Relaxed structures from a DFT study of Ga on Ge's site at the perfect screw dislocation in Ge (Fd-3m)

They can include metastable forms and reference structures, such as a clean host or a free molecule. Learned potentials proposed many of the starting structures, and made any amorphous part.

The defect in the dipole's cell (GaGe575), relaxed in r2SCAN:
576
Lattice="21.2816 -19.7002 2.0054 20.7081 19.7002 -2.014 0 0 16.0607" pbc="T T T"
Ge 30.172 10.251 -1
Ge 27.837 9.48 -0.773
Ge 13.865 6.902 -0.662
Ge 13.871 9.362 -0.729
Ge 25.523 6.195 -0.564
Ge 16.188 10.205 -0.589
Ge 23.174 10.287 -0.57
Ge 16.184 12.667 -0.555
Ge 25.485 13.592 -0.608
Ge 18.553 6.137 -0.493
Ge 20.868 6.982 -0.482
Ge 20.856 9.444 -0.528
Ge 23.164 12.75 -0.518
Ge 18.498 13.511 -0.478
Ge 18.586 3.678 -0.344
Ge 18.47 15.971 -0.338
Ge 20.776 16.825 -0.316
Ge 20.713 19.282 -0.054
Ge 16.446 0.378 -0.031
Ge 40.81 0.401 -0.003
Ge 14.188 -0.475 0.051
Ge 5.835 0.473 0.086
Ge 30.073 0.543 0.283
Ge 25.758 -3.661 0.412
Ge 14.113 -2.94 0.378
Ge 5.711 2.922 0.375
Ge 36.067 3.606 0.415
Ge 33.757 2.721 0.522
Ge 28.077 -2.817 0.556
Ge 8.043 3.672 0.63
Ge 11.833 -3.876 0.671
Ge 8.043 6.151 0.733
Ge 11.825 -6.297 0.752
Ge 30.462 -6.977 0.867
Ge 31.353 6.969 0.885
Ge 10.36 9.419 1.008
Ge 31.357 9.43 0.957
Ge 9.47 -6.987 1.086
Ge 10.358 6.952 1.09
Ge 32.771 -6.171 1.222
Ge 28.999 6.276 1.216
Ge 12.696 10.194 1.233
Ge 32.796 -3.696 1.32
Ge 28.993 3.856 1.296
Ge 26.677 10.29 1.286
Ge 26.672 12.759 1.347
Ge 7.061 -2.773 1.44
Ge 12.75 2.798 1.404
Ge 15.049 6.105 1.394
Ge 17.361 9.401 1.436
Ge 24.349 9.473 1.42
Ge 15.015 13.481 1.445
Ge 15.069 3.643 1.549
Ge 22.042 6.169 1.533
Ge 17.37 6.94 1.488
Ge 24.358 7.012 1.455
Ge 19.677 10.244 1.479
Ge 19.665 12.705 1.524
Ge 21.979 13.548 1.514
Ge 4.746 -3.639 1.562
Ge 35.112 -2.914 1.565
Ge 26.713 2.92 1.588
Ge 10.752 -0.568 1.677
Ge 19.762 2.857 1.699
Ge 22.068 3.707 1.675
Ge 21.946 16.008 1.661
Ga 34.975 -0.491 1.886
Ge 26.637 0.455 1.914
Ge 17.54 -0.453 2.037
Ge 24.379 -0.397 1.995
Ge 2.287 0.44 1.988
Ge 12.969 0.369 1.966
Ge 19.842 0.402 1.983
Ge 37.272 0.365 1.993
Ge 6.971 -0.338 2.116
Ge 20.037 -16.842 2.282
Ge 22.34 -15.984 2.3
Ge 22.239 -3.697 2.306
Ge 17.595 -2.912 2.282
Ge 24.546 -2.844 2.349
Ge 22.32 -13.524 2.439
Ge 19.956 -7 2.445
Ge 15.286 -3.756 2.388
Ge 37.27 2.81 2.366
Ge 4.54 3.743 2.389
Ge 17.652 -12.77 2.485
Ge 24.634 -12.682 2.513
Ge 17.647 -10.306 2.536
Ge 24.635 -10.221 2.548
Ge 19.964 -9.462 2.491
Ge 15.3 -6.215 2.53
Ge 22.27 -6.156 2.454
Ge 15.333 -13.622 2.579
Ge 26.96 -6.918 2.621
Ge 10.622 -2.893 2.617
Ge 12.985 -9.5 2.742
Ge 26.952 -9.377 2.686
Ge 12.987 -7.049 2.747
Ge 29.326 -3.647 2.691
Ge 32.561 3.63 2.662
Ge 29.298 -6.122 2.811
Ge 9.197 3.008 2.764
Ge 32.545 6.1 2.809
Ge 30.11 0.59 2.932
Ge 9.1 0.598 3.049
Ge 30.175 10.265 3.022
Ge 33.982 -7.052 3.227
Ge 8.297 -6.13 3.165
Ge 30.206 3 3.214
Ge 11.547 6.113 3.169
Ge 8.312 -3.655 3.284
Ge 31.639 -2.878 3.346
Ge 11.55 3.642 3.315
Ge 27.847 7.018 3.288
Ge 13.864 9.396 3.293
Ge 27.844 9.479 3.273
Ge 13.871 6.93 3.36
Ge 16.19 10.209 3.43
Ge 23.171 10.278 3.442
Ge 25.481 13.579 3.394
Ge 18.546 6.13 3.52
Ge 25.524 6.201 3.46
Ge 20.862 6.975 3.529
Ge 20.853 9.437 3.484
Ge 16.181 12.667 3.461
Ge 23.162 12.74 3.493
Ge 18.493 13.518 3.539
Ge 36.271 -3.762 3.565
Ge 3.541 -2.835 3.63
Ge 16.262 2.817 3.616
Ge 25.544 3.742 3.59
Ge 38.577 -2.905 3.688
Ge 23.239 2.894 3.706
Ge 18.575 3.668 3.667
Ge 18.464 15.981 3.676
Ge 20.771 16.828 3.704
Ge 38.536 -0.44 3.925
Ge 27.978 -0.342 3.863
Ge 3.377 -0.39 3.986
Ge 21.006 -0.42 4.022
Ge 16.307 0.369 3.991
Ge 23.289 0.438 3.99
Ge 33.98 0.396 3.988
Ge 40.835 0.4 3.997
Ge 20.697 19.284 3.992
Ge 13.987 -0.49 4.101
Ge 5.634 0.461 4.067
Ge 23.518 -16.806 4.28
Ge 18.86 -16.02 4.324
Ge 18.765 -3.731 4.307
Ge 21.072 -2.877 4.282
Ge 31.776 -0.554 4.311
Ge 18.79 -6.19 4.446
Ge 25.75 -3.638 4.422
Ge 14.11 -2.94 4.392
Ge 5.709 2.925 4.393
Ge 36.062 3.639 4.428
Ge 18.838 -13.562 4.47
Ge 25.806 -13.5 4.524
Ge 21.151 -12.715 4.457
Ge 21.144 -10.254 4.501
Ge 23.462 -9.412 4.54
Ge 16.475 -7.031 4.525
Ge 23.457 -6.95 4.487
Ge 28.067 -2.778 4.537
Ge 14.165 -12.793 4.633
Ge 16.478 -9.492 4.56
Ge 25.776 -6.106 4.582
Ge 11.777 -3.689 4.647
Ge 33.741 2.791 4.593
Ge 28.127 -12.684 4.696
Ge 14.164 -10.336 4.7
Ge 28.13 -10.226 4.71
Ge 7.988 3.861 4.686
Ge 11.78 -6.169 4.754
Ge 8 6.281 4.764
Ge 30.47 -6.983 4.888
Ge 31.36 6.947 4.887
Ge 30.459 -9.444 4.963
Ge 10.365 9.43 5.024
Ge 31.355 9.414 4.965
Ge 9.464 -6.968 5.113
Ge 10.354 6.969 5.098
Ge 32.824 -6.291 5.221
Ge 29.044 6.147 5.245
Ge 32.836 -3.87 5.296
Ge 29.049 3.667 5.345
Ge 12.694 10.211 5.277
Ge 26.659 10.315 5.299
Ge 7.072 -2.815 5.421
Ge 15.049 6.089 5.407
Ge 24.343 9.473 5.436
Ge 26.655 12.772 5.366
Ge 12.761 2.759 5.451
Ge 22.034 6.172 5.547
Ge 17.369 6.932 5.505
Ge 24.349 7.012 5.471
Ge 17.363 9.395 5.451
Ge 19.68 10.242 5.492
Ge 19.671 12.705 5.534
Ge 15.015 13.488 5.461
Ge 21.988 13.551 5.526
Ge 4.753 -3.659 5.563
Ge 35.115 -2.927 5.581
Ge 26.715 2.92 5.603
Ge 15.078 3.62 5.569
Ge 9.068 0.551 5.691
Ge 19.754 2.858 5.71
Ge 22.06 3.712 5.687
Ge 21.957 16.013 5.671
Ge 35.164 -0.456 5.918
Ge 26.837 0.471 5.891
Ge 17.535 -0.457 6.002
Ge 6.853 -0.387 5.981
Ge 24.517 -0.388 6.002
Ge 19.818 0.402 5.971
Ge 37.433 0.37 6.002
Ge 12.85 0.324 6.13
Ge 2.288 0.438 6.059
Ge 20.045 -16.843 6.288
Ge 22.349 -15.992 6.311
Ge 22.251 -3.686 6.325
Ge 17.586 -2.913 6.288
Ge 15.281 -3.761 6.406
Ge 24.564 -2.835 6.374
Ge 37.273 2.815 6.364
Ge 4.538 3.743 6.403
Ge 22.327 -13.531 6.452
Ge 17.656 -12.756 6.501
Ge 24.641 -12.688 6.529
Ge 19.969 -9.452 6.509
Ge 19.962 -6.992 6.465
Ge 15.299 -6.22 6.536
Ge 22.278 -6.147 6.471
Ge 15.339 -13.601 6.605
Ge 17.651 -10.295 6.554
Ge 24.634 -10.229 6.562
Ge 26.953 -6.948 6.629
Ge 9.198 2.875 6.631
Ge 12.978 -9.5 6.726
Ge 26.959 -9.414 6.695
Ge 12.977 -7.039 6.711
Ge 29.275 -3.661 6.674
Ge 32.509 3.643 6.715
Ge 29.276 -6.132 6.819
Ge 10.624 -3.022 6.78
Ge 32.523 6.114 6.84
Ge 31.712 -0.617 6.945
Ge 30.173 10.251 7.03
Ge 10.721 -0.612 7.064
Ge 8.277 -6.126 7.191
Ge 31.628 -3.026 7.223
Ge 11.527 6.108 7.175
Ge 33.977 -7.031 7.293
Ge 8.273 -3.656 7.333
Ge 11.509 3.635 7.297
Ge 27.837 7.028 7.251
Ge 13.871 9.361 7.301
Ge 27.837 9.48 7.257
Ge 30.199 2.876 7.38
Ge 13.866 6.902 7.368
Ge 16.188 10.205 7.44
Ge 25.486 13.592 7.422
Ge 18.554 6.135 7.538
Ge 25.524 6.195 7.466
Ge 20.868 6.982 7.548
Ge 20.857 9.444 7.502
Ge 23.174 10.287 7.46
Ge 16.184 12.668 7.473
Ge 23.165 12.75 7.512
Ge 36.274 -3.752 7.589
Ge 3.563 -2.838 7.636
Ge 16.281 2.824 7.642
Ge 25.539 3.737 7.608
Ge 18.499 13.509 7.552
Ge 38.579 -2.909 7.715
Ge 23.231 2.893 7.712
Ge 18.587 3.677 7.687
Ge 18.473 15.969 7.692
Ge 20.778 16.824 7.714
Ge 33.843 0.313 7.882
Ge 38.524 -0.454 8.002
Ge 3.519 -0.39 8.01
Ge 20.983 -0.42 8.01
Ge 27.854 -0.387 8.027
Ge 16.446 0.377 7.999
Ge 23.285 0.435 7.956
Ge 40.807 0.404 8.033
Ge 20.712 19.28 7.977
Ge 14.188 -0.475 8.081
Ge 5.836 0.474 8.117
Ge 23.513 -16.803 8.306
Ge 18.867 -16.024 8.331
Ge 18.757 -3.725 8.318
Ge 21.064 -2.875 8.293
Ge 30.069 0.55 8.32
Ge 25.755 -3.66 8.441
Ge 14.113 -2.94 8.408
Ge 5.712 2.923 8.406
Ge 36.069 3.617 8.433
Ge 18.839 -13.565 8.481
Ge 25.809 -13.498 8.548
Ge 21.152 -12.719 8.467
Ge 21.144 -10.26 8.514
Ge 16.466 -7.03 8.542
Ge 23.454 -6.958 8.503
Ge 18.781 -6.186 8.461
Ge 16.472 -9.491 8.577
Ge 23.46 -9.418 8.554
Ge 25.774 -6.123 8.595
Ge 28.074 -2.817 8.585
Ge 33.754 2.751 8.56
Ge 14.149 -12.778 8.651
Ge 14.146 -10.309 8.714
Ge 11.833 -3.876 8.701
Ge 8.044 3.673 8.661
Ge 28.122 -12.663 8.763
Ge 28.126 -10.209 8.756
Ge 11.825 -6.297 8.782
Ge 8.044 6.152 8.764
Ge 30.464 -6.97 8.899
Ge 31.351 6.972 8.916
Ge 30.463 -9.437 8.98
Ge 10.36 9.42 9.039
Ge 31.356 9.433 8.988
Ge 9.47 -6.988 9.117
Ge 10.359 6.952 9.12
Ge 28.997 6.278 9.247
Ge 32.781 -6.172 9.254
Ge 28.99 3.857 9.326
Ge 12.697 10.191 9.263
Ge 26.677 10.29 9.316
Ge 32.777 -3.694 9.354
Ge 12.751 2.798 9.434
Ge 15.05 6.105 9.424
Ge 24.349 9.473 9.45
Ge 26.672 12.759 9.377
Ge 7.062 -2.773 9.469
Ge 17.37 6.939 9.517
Ge 24.358 7.012 9.485
Ge 17.362 9.399 9.464
Ge 19.677 10.243 9.508
Ge 15.013 13.482 9.47
Ge 21.98 13.547 9.544
Ge 4.747 -3.639 9.592
Ge 35.109 -2.942 9.61
Ge 26.711 2.92 9.618
Ge 15.069 3.642 9.579
Ge 22.042 6.169 9.564
Ge 19.666 12.704 9.555
Ge 10.753 -0.568 9.707
Ge 19.762 2.857 9.73
Ge 22.068 3.707 9.706
Ge 21.947 16.006 9.692
Ge 34.977 -0.493 9.908
Ge 26.636 0.455 9.943
Ge 24.378 -0.397 10.025
Ge 2.286 0.44 10.019
Ge 12.969 0.369 9.996
Ge 19.842 0.402 10.014
Ge 37.298 0.368 10.018
Ge 17.54 -0.453 10.068
Ge 6.974 -0.338 10.146
Ge 20.036 -16.84 10.309
Ge 22.341 -15.984 10.33
Ge 22.239 -3.697 10.336
Ge 17.595 -2.912 10.313
Ge 15.286 -3.755 10.418
Ge 24.544 -2.844 10.379
Ge 37.25 2.818 10.393
Ge 4.54 3.742 10.42
Ge 22.319 -13.524 10.469
Ge 17.653 -12.769 10.513
Ge 24.633 -12.683 10.544
Ge 19.964 -9.462 10.521
Ge 19.955 -7 10.475
Ge 22.27 -6.156 10.484
Ge 15.333 -13.613 10.607
Ge 17.647 -10.305 10.567
Ge 24.634 -10.222 10.578
Ge 15.3 -6.214 10.561
Ge 10.623 -2.893 10.647
Ge 26.951 -9.378 10.717
Ge 26.958 -6.92 10.651
Ge 29.315 -3.652 10.721
Ge 32.552 3.635 10.697
Ge 12.984 -9.499 10.773
Ge 12.986 -7.048 10.777
Ge 29.296 -6.125 10.843
Ge 9.198 3.008 10.794
Ge 32.544 6.106 10.841
Ge 30.1 0.594 10.953
Ge 9.102 0.598 11.079
Ge 30.174 10.269 11.052
Ge 8.297 -6.129 11.195
Ge 30.199 3.003 11.248
Ge 11.547 6.113 11.199
Ge 33.981 -7.055 11.262
Ge 8.312 -3.654 11.314
Ge 11.55 3.642 11.345
Ge 27.846 7.019 11.319
Ge 13.864 9.395 11.324
Ge 27.843 9.48 11.304
Ge 31.627 -2.895 11.382
Ge 13.871 6.93 11.39
Ge 25.481 13.579 11.424
Ge 18.546 6.13 11.55
Ge 25.524 6.201 11.49
Ge 20.852 9.437 11.514
Ge 16.19 10.208 11.455
Ge 23.17 10.278 11.473
Ge 16.181 12.666 11.488
Ge 23.162 12.74 11.524
Ge 36.278 -3.759 11.619
Ge 16.262 2.817 11.646
Ge 25.544 3.742 11.621
Ge 20.862 6.975 11.559
Ge 18.493 13.517 11.569
Ge 38.585 -2.913 11.723
Ge 3.542 -2.835 11.66
Ge 23.239 2.894 11.736
Ge 18.575 3.668 11.697
Ge 18.465 15.979 11.717
Ge 20.771 16.827 11.735
Ge 27.974 -0.342 11.895
Ge 38.525 -0.454 11.977
Ge 3.379 -0.39 12.015
Ge 16.308 0.37 12.021
Ge 23.289 0.438 12.021
Ge 33.968 0.362 12.042
Ge 40.828 0.399 12.023
Ge 20.697 19.282 12.019
Ge 13.987 -0.49 12.131
Ge 21.007 -0.421 12.053
Ge 5.636 0.461 12.095
Ge 23.518 -16.806 12.311
Ge 18.765 -3.731 12.337
Ge 21.072 -2.877 12.313
Ge 31.748 -0.573 12.32
Ge 18.856 -16.032 12.353
Ge 14.11 -2.939 12.423
Ge 5.709 2.924 12.423
Ge 18.83 -13.57 12.5
Ge 21.146 -12.722 12.488
Ge 21.14 -10.259 12.531
Ge 23.455 -6.952 12.517
Ge 18.789 -6.19 12.477
Ge 25.748 -3.639 12.452
Ge 36.064 3.636 12.469
Ge 25.805 -13.501 12.554
Ge 16.478 -9.492 12.591
Ge 23.459 -9.416 12.571
Ge 16.475 -7.03 12.555
Ge 25.774 -6.108 12.613
Ge 28.065 -2.779 12.571
Ge 33.745 2.791 12.613
Ge 14.165 -12.792 12.664
Ge 28.126 -12.685 12.727
Ge 14.163 -10.335 12.731
Ge 28.129 -10.228 12.741
Ge 11.777 -3.688 12.678
Ge 7.988 3.86 12.716
Ge 11.78 -6.168 12.784
Ge 7.999 6.28 12.794
Ge 30.468 -6.985 12.921
Ge 31.357 6.952 12.917
Ge 30.458 -9.446 12.994
Ge 31.354 9.418 12.995
Ge 9.463 -6.965 13.143
Ge 10.354 6.967 13.129
Ge 10.364 9.428 13.055
Ge 32.822 -6.296 13.255
Ge 32.834 -3.875 13.333
Ge 29.042 6.149 13.276
Ge 12.692 10.21 13.307
Ge 26.658 10.316 13.33
Ge 29.05 3.67 13.382
Ge 15.048 6.089 13.438
Ge 26.655 12.772 13.397
Ge 7.072 -2.815 13.451
Ge 12.761 2.759 13.481
Ge 17.369 6.934 13.534
Ge 24.348 7.012 13.502
Ge 17.361 9.397 13.48
Ge 24.342 9.473 13.467
Ge 19.68 10.242 13.522
Ge 15.018 13.478 13.488
Ge 4.753 -3.659 13.593
Ge 35.114 -2.939 13.631
Ge 26.715 2.921 13.634
Ge 15.078 3.621 13.599
Ge 22.034 6.172 13.578
Ge 19.67 12.705 13.566
Ge 21.986 13.551 13.556
Ge 9.068 0.551 13.721
Ge 19.754 2.858 13.741
Ge 22.06 3.712 13.717
Ge 21.957 16.013 13.703
Ge 26.838 0.471 13.924
Ge 17.535 -0.457 14.033
Ge 35.164 -0.474 13.97
Ge 6.852 -0.386 14.01
Ge 24.518 -0.388 14.033
Ge 19.819 0.402 14.001
Ge 2.287 0.437 14.084
Ge 37.431 0.362 14.052
Ge 12.85 0.324 14.161
Ge 20.041 -16.846 14.322
Ge 22.346 -15.995 14.341
Ge 17.586 -2.913 14.319
Ge 15.281 -3.761 14.436
Ge 22.251 -3.687 14.355
Ge 24.564 -2.836 14.406
Ge 37.272 2.81 14.405
Ge 4.536 3.741 14.432
Ge 22.324 -13.534 14.483
Ge 17.655 -12.76 14.534
Ge 19.968 -9.454 14.539
Ge 19.961 -6.993 14.495
Ge 22.278 -6.148 14.502
Ge 15.337 -13.602 14.637
Ge 24.638 -12.691 14.559
Ge 17.65 -10.298 14.584
Ge 24.632 -10.231 14.593
Ge 15.299 -6.22 14.567
Ge 26.957 -9.416 14.725
Ge 12.977 -7.038 14.741
Ge 26.951 -6.95 14.659
Ge 29.278 -3.662 14.705
Ge 9.198 2.875 14.662
Ge 12.978 -9.5 14.757
Ge 10.624 -3.021 14.811
Ge 32.516 3.639 14.751
Ge 29.274 -6.133 14.852
Ge 32.521 6.112 14.865
Ge 31.72 -0.61 14.952
Ge 10.721 -0.612 15.095
Ge 8.276 -6.125 15.221
Ge 11.527 6.108 15.206
Ge 33.976 -7.033 15.327
Ge 31.627 -3.021 15.256
Ge 11.509 3.635 15.328
Ge 27.837 7.029 15.283
Ge 8.272 -3.655 15.364
Ge 30.204 2.873 15.411
Ge 36.271 -3.771 15.64
Ge 25.54 3.737 15.639
Ge 38.572 -2.904 15.749
Ge 3.562 -2.839 15.666
Ge 16.28 2.825 15.673
Ge 23.231 2.893 15.742
Ge 33.823 0.268 15.929
Ge 3.517 -0.39 16.039
Ge 20.983 -0.42 16.04
Ge 23.285 0.435 15.987
Ge 27.854 -0.388 16.06
Ge 38.53 -0.448 16.058
Ge 23.512 -16.805 16.336
Ge 18.757 -3.725 16.348
Ge 21.064 -2.876 16.323
Ge 18.865 -16.027 16.366
Ge 18.838 -13.568 16.513
Ge 21.15 -12.721 16.498
Ge 21.143 -10.261 16.544
Ge 23.454 -6.958 16.533
Ge 18.781 -6.187 16.491
Ge 25.807 -13.501 16.578
Ge 16.472 -9.492 16.607
Ge 23.46 -9.419 16.585
Ge 16.466 -7.03 16.572
Ge 25.774 -6.123 16.625
Ge 14.148 -12.781 16.685
Ge 14.146 -10.311 16.744
Ge 28.119 -12.666 16.793
Ge 28.124 -10.213 16.786
Ge 30.459 -9.442 17.011
